Relaxed structures: Fm-3m NbN(100) on P6322 CaTa4O11(10-12)

10 cells of NbN(100) on 1 of CaTa4O11(10-12), with [011] along [1-210]; the film is strained by +4.8% and −0.4% in the plane and −0.5% along its normal. The learned potential PET-MAD placed the film on the substrate, for up to three pairs of terminations. DFT then relaxed up to 6 Å on each side of the interface, with the rest of the substrate held and the rest of the film rigid, and the same atoms of each slab alone.

The interface (10 Ca, 60 N, 60 Nb, 110 O and 40 Ta atoms), relaxed in r2SCAN+rVV10:
280
Lattice="6.2024 0 0 0 16.3126 0 0 0 46.08" pbc="T T F"
O 3.516 1.743 7.016
O 0.604 1.576 7.238
O 2.388 9.675 7.167
O 5.702 9.677 7.15
O 0.894 11.97 7.162
O 1.583 6.738 7.441
O 2.381 3.977 7.501
O 1.928 14.846 7.568
Ta 5.046 0.982 7.695
Ta 4.06 9.016 7.674
O 4.284 7.166 7.837
O 4.721 15.504 7.977
Ta 2.886 5.687 8.098
Ca 6.179 13.731 8.129
Ta 0.974 10.565 8.234
Ta 2.033 2.237 8.369
O 4.725 4.848 8.8
O 3.994 13.25 9.065
Ta 2.896 14.903 9.067
O 2.449 0.59 9.311
O 5.035 1.662 9.34
Ca 0.071 6.828 9.286
O 4.057 9.754 9.292
O 6.005 11.686 9.535
O 0.775 3.159 9.577
O 2.207 11.355 9.621
O 2.138 5.796 9.799
O 0.515 9.088 9.944
O 1.393 14.003 9.918
O 3.098 3.086 10.005
Ta 5.05 3.528 10.131
Ta 4.119 11.598 10.158
O 0.016 4.862 11.02
O 3.631 15.093 11.132
Ta 1.983 4.362 11.204
Ta 1.06 12.549 11.18
O 3.882 4.76 11.601
O 5.597 7.312 11.557
O 4.656 10.334 11.563
O 3.064 12.353 11.616
O 5.41 12.976 11.575
O 5.121 2.338 11.721
Ta 0.02 9.185 11.843
Ca 3.156 0.916 11.917
O 1 10.888 12.144
O 1.594 2.924 12.364
O 1.565 5.7 12.627
Ta 5.332 5.7 12.627
O 1.536 13.857 12.627
Ta 3.971 13.857 12.627
O 1.594 8.476 12.889
O 1 0.513 13.109
Ta 0 2.212 13.3
Ca 3.101 10.368 13.3
O 3.869 6.576 13.628
O 5.434 14.733 13.628
O 5.609 4.066 13.668
O 5.202 9.153 13.662
O 3.101 15.358 13.692
O 4.609 1.19 13.883
Ta 1.986 6.973 14.081
O 3.694 12.607 14.109
Ta 1.115 15.129 14.081
O 0 6.558 14.256
O 3.101 8.381 15.04
O 0.593 2.331 15.186
Ta 5.087 7.965 15.215
Ta 4.217 16.122 15.215
O 1.508 13.749 15.413
O 2.101 5.785 15.633
O 2.508 10.873 15.627
O 0 15.893 15.603
O 2.333 0.206 15.668
O 0.768 8.362 15.668
Ca 0 4.57 15.995
Ta 3.101 12.726 15.995
O 4.102 14.425 16.186
O 4.695 6.462 16.407
Ta 0.87 1.081 16.669
O 4.637 1.081 16.669
Ta 2.231 9.238 16.669
O 4.667 9.238 16.669
O 4.695 12.014 16.931
O 4.102 4.05 17.151
Ta 3.101 5.749 17.343
Ca 0 13.906 17.343
O 2.333 1.957 17.67
O 0 2.583 17.735
O 2.508 7.603 17.71
O 0.768 10.114 17.67
O 2.101 12.691 17.704
O 1.508 4.727 17.925
Ta 4.217 2.354 18.123
Ta 5.087 10.51 18.123
O 0.593 16.145 18.151
O 3.101 10.095 18.298
O 0 11.918 19.082
O 3.694 5.868 19.229
Ta 1.115 3.347 19.257
Ta 1.986 11.503 19.257
O 4.609 0.973 19.455
O 3.101 3.118 19.645
O 5.434 3.743 19.71
O 5.202 9.322 19.675
O 3.869 11.899 19.71
O 5.609 14.41 19.669
Ca 3.101 8.107 20.037
Ta 0 16.264 20.037
O 1 1.65 20.228
O 1.594 9.999 20.449
O 1.536 4.619 20.711
Ta 3.971 4.619 20.711
O 1.565 12.775 20.711
Ta 5.332 12.775 20.711
O 1.594 15.551 20.973
O 0.978 7.588 21.11
Ca 3.072 1.192 21.424
Ta 6.198 9.287 21.38
O 5.42 5.529 21.725
O 3.086 6.155 21.697
O 5.657 11.153 21.725
O 5.163 16.238 21.746
O 3.869 13.659 21.757
O 4.607 8.277 21.894
Ta 1.116 5.968 22.142
O 3.663 3.404 22.222
Ta 1.964 14.029 22.169
O 6.198 13.666 22.318
Ta 4.172 6.879 23.212
O 2.996 15.442 23.16
O 0.641 9.402 23.269
Ta 5.011 15.043 23.269
O 1.479 4.499 23.473
O 2.25 7.237 23.637
O 6.184 6.724 23.664
O 2.068 12.87 23.765
O 0.641 15.502 23.832
O 2.411 1.67 23.909
Ca 0.14 11.579 23.961
Ta 3.012 3.558 24.176
O 4.099 5.238 24.217
O 4.222 11.059 24.422
O 4.565 8.271 24.526
O 4.838 13.522 24.499
O 4.451 16.26 24.724
O 4.907 2.925 24.945
Ta 0.821 8.231 24.852
Ta 2.138 16.228 24.854
Ca 0.03 4.921 25.171
Ta 3.341 12.656 25.331
Ta 4.028 9.624 25.721
O 2.405 3.887 25.948
O 2.427 8.344 25.935
O 6.075 9.881 25.853
O 2.552 14.491 25.863
O 0.482 0.653 26.01
Ta 4.869 1.381 25.993
O 2.449 10.937 25.963
O 0.059 7.089 26.146
O 2.949 0.916 26.322
N 4.313 12.513 27.117
N 4.256 9.258 27.789
N 1.126 12.479 27.811
N 4.468 2.451 27.861
N 4.168 5.774 27.887
Nb 5.93 10.821 28.018
Nb 2.74 4.084 28.057
Nb 5.736 7.274 28.116
Nb 2.849 7.575 28.098
Nb 2.647 10.969 28.078
Nb 5.676 13.778 28.134
Nb 2.728 13.948 28.109
Nb 0.083 0.861 28.234
N 1.244 2.588 28.198
N 1.124 5.687 28.21
N 4.415 15.561 28.185
Nb 2.88 0.971 28.323
Nb 5.676 4.262 28.314
N 1.201 9.139 28.278
N 1.311 15.505 28.318
Nb 4.197 8.985 30.035
Nb 1.21 12.24 30.077
Nb 4.267 12.309 30.11
Nb 4.201 2.537 30.164
Nb 4.371 5.768 30.18
N 2.713 7.271 30.217
N 5.834 10.651 30.182
N 5.866 13.814 30.214
N 5.931 1.031 30.34
N 5.919 3.995 30.327
N 2.701 4.307 30.263
Nb 0.98 5.803 30.312
N 5.846 7.555 30.255
Nb 1.361 9.062 30.314
N 2.793 10.707 30.277
N 2.768 13.943 30.273
Nb 4.54 15.58 30.347
N 2.798 0.721 30.404
Nb 1.469 2.518 30.373
Nb 1.071 15.491 30.411
N 1.175 12.148 32.343
N 4.308 12.465 32.335
N 4.405 2.588 32.379
N 4.316 6.022 32.411
Nb 2.615 7.531 32.427
N 4.303 8.998 32.351
Nb 3.013 0.9 32.486
Nb 5.72 0.852 32.461
N 1.259 2.514 32.53
Nb 2.983 4.239 32.48
Nb 5.721 4.304 32.501
N 1.259 5.726 32.475
Nb 6.033 7.521 32.459
N 1.199 9.287 32.48
Nb 5.661 10.742 32.504
Nb 2.906 10.753 32.512
Nb 2.559 13.846 32.489
Nb 6.031 13.899 32.473
N 4.291 15.385 32.495
N 1.268 15.702 32.533
N 2.766 0.836 34.613
N 5.867 0.836 34.613
Nb 1.215 2.467 34.613
Nb 4.316 2.467 34.613
N 2.766 4.098 34.613
N 5.867 4.098 34.613
Nb 1.215 5.729 34.613
Nb 4.316 5.729 34.613
N 2.766 7.361 34.613
N 5.867 7.361 34.613
Nb 1.215 8.992 34.613
Nb 4.316 8.992 34.613
N 2.766 10.623 34.613
N 5.867 10.623 34.613
Nb 1.215 12.254 34.613
Nb 4.316 12.254 34.613
N 2.766 13.886 34.613
N 5.867 13.886 34.613
Nb 1.215 15.517 34.613
Nb 4.316 15.517 34.613
N 1.22 2.478 36.766
N 4.321 2.478 36.766
N 1.22 5.74 36.766
N 4.321 5.74 36.766
N 1.22 9.003 36.766
N 4.321 9.003 36.766
N 1.22 12.265 36.766
N 4.321 12.265 36.766
N 1.22 15.528 36.766
N 4.321 15.528 36.766
Nb 2.769 0.845 36.925
Nb 5.87 0.845 36.925
Nb 2.769 4.107 36.925
Nb 5.87 4.107 36.925
Nb 2.769 7.37 36.925
Nb 5.87 7.37 36.925
Nb 2.769 10.632 36.925
Nb 5.87 10.632 36.925
Nb 2.769 13.895 36.925
Nb 5.87 13.895 36.925
Nb 1.222 2.473 38.843
Nb 4.323 2.473 38.843
Nb 1.222 5.736 38.843
Nb 4.323 5.736 38.843
Nb 1.222 8.998 38.843
Nb 4.323 8.998 38.843
Nb 1.222 12.261 38.843
Nb 4.323 12.261 38.843
Nb 1.222 15.523 38.843
Nb 4.323 15.523 38.843
N 2.776 0.844 39.105
N 5.877 0.844 39.105
N 2.776 4.107 39.105
N 5.877 4.107 39.105
N 2.776 7.369 39.105
N 5.877 7.369 39.105
N 2.776 10.632 39.105
N 5.877 10.632 39.105
N 2.776 13.894 39.105
N 5.877 13.894 39.105

The strained slab of Fm-3m NbN(100) alone (60 N and 60 Nb atoms), relaxed in r2SCAN+rVV10:
120
Lattice="6.2024 0 0 0 16.3126 0 0 0 25.6" pbc="T T F"
N 1.223 5.888 7.181
N 4.301 5.94 7.228
N 1.098 9.18 7.17
N 4.203 12.332 7.177
N 4.317 15.716 7.194
N 1.193 2.62 7.261
N 4.32 2.678 7.251
N 4.253 9.12 7.327
N 1.174 12.414 7.261
N 1.25 15.599 7.299
Nb 5.912 0.85 7.497
Nb 2.801 1.15 7.514
Nb 2.743 4.337 7.502
Nb 5.845 4.309 7.515
Nb 5.916 7.474 7.486
Nb 2.643 7.612 7.517
Nb 2.61 10.711 7.509
Nb 5.77 10.856 7.508
Nb 5.766 13.953 7.484
Nb 2.939 14.081 7.483
Nb 4.451 12.333 9.446
Nb 1.346 2.527 9.504
Nb 4.15 2.539 9.492
N 2.735 4.309 9.55
Nb 1.045 5.791 9.498
Nb 4.453 5.765 9.455
N 2.763 7.291 9.542
N 5.829 7.567 9.538
Nb 1.326 9.056 9.465
Nb 1.085 12.265 9.502
N 2.777 14.023 9.485
N 5.951 13.985 9.544
Nb 1.068 15.706 9.465
Nb 4.465 15.662 9.487
N 2.788 0.772 9.565
N 5.835 1.116 9.566
N 5.872 4.005 9.553
Nb 4.153 9.071 9.574
N 5.84 10.553 9.551
N 2.788 10.831 9.564
N 4.26 5.963 11.647
Nb 2.633 1.04 11.723
N 4.345 2.509 11.688
N 1.217 2.807 11.688
Nb 2.92 4.252 11.73
Nb 5.74 4.307 11.73
N 1.193 5.883 11.718
Nb 2.858 7.636 11.701
N 1.16 9.081 11.667
N 4.281 9.358 11.717
Nb 5.987 10.867 11.738
N 4.294 12.33 11.655
N 1.202 12.61 11.671
Nb 5.701 14.103 11.747
N 1.232 15.582 11.677
N 4.325 15.863 11.672
Nb 6.064 1.047 11.764
Nb 5.669 7.612 11.758
Nb 2.558 10.864 11.76
Nb 2.944 14.105 11.752
N 2.762 0.86 13.862
N 5.864 0.86 13.862
Nb 1.212 2.492 13.862
Nb 4.313 2.492 13.862
N 2.762 4.123 13.862
N 5.864 4.123 13.862
Nb 1.212 5.754 13.862
Nb 4.313 5.754 13.862
N 2.762 7.385 13.862
N 5.864 7.385 13.862
Nb 1.212 9.017 13.862
Nb 4.313 9.017 13.862
N 2.762 10.648 13.862
N 5.864 10.648 13.862
Nb 1.212 12.279 13.862
Nb 4.313 12.279 13.862
N 2.762 13.91 13.862
N 5.864 13.91 13.862
Nb 1.212 15.542 13.862
Nb 4.313 15.542 13.862
N 1.216 2.503 16.015
N 4.317 2.503 16.015
N 1.216 5.765 16.015
N 4.317 5.765 16.015
N 1.216 9.028 16.015
N 4.317 9.028 16.015
N 1.216 12.29 16.015
N 4.317 12.29 16.015
N 1.216 15.553 16.015
N 4.317 15.553 16.015
Nb 2.766 0.87 16.174
Nb 5.867 0.87 16.174
Nb 2.766 4.132 16.174
Nb 5.867 4.132 16.174
Nb 2.766 7.395 16.174
Nb 5.867 7.395 16.174
Nb 2.766 10.657 16.174
Nb 5.867 10.657 16.174
Nb 2.766 13.92 16.174
Nb 5.867 13.92 16.174
Nb 1.219 2.498 18.093
Nb 4.32 2.498 18.093
Nb 1.219 5.761 18.093
Nb 4.32 5.761 18.093
Nb 1.219 9.023 18.093
Nb 4.32 9.023 18.093
Nb 1.219 12.286 18.093
Nb 4.32 12.286 18.093
Nb 1.219 15.548 18.093
Nb 4.32 15.548 18.093
N 2.772 0.869 18.354
N 5.873 0.869 18.354
N 2.772 4.132 18.354
N 5.873 4.132 18.354
N 2.772 7.394 18.354
N 5.873 7.394 18.354
N 2.772 10.657 18.354
N 5.873 10.657 18.354
N 2.772 13.919 18.354
N 5.873 13.919 18.354
